Relaxed point defects in CuAlTe2 (I-42d)

Each is one defect in a periodic cell, named by the atoms that it adds and removes. Nearby atoms may have rearranged, and its site needn't be the most stable one. Unless it was free, the lattice is the bulk crystal's, which may come from another functional.

One interstitial H atom (Al2Cu2HTe4), relaxed in r2SCAN+rVV10 with the lattice free:
9
Lattice="-5.9739 0.0067 -0.1452 -2.8115 3.0701 5.7731 -11.5898 12.2644 11.3924" pbc="T T T"
Cu -5.983 2.93 2.796
Te -4.346 4.077 4.422
Te -7.228 4.616 7.115
Te -10.248 7.679 7.356
Al -12.099 9.302 8.918
H -13.128 10.148 10.046
Te -10.141 10.63 10.118
Al -14.159 9.307 11.176
Cu -11.49 12.125 11.671
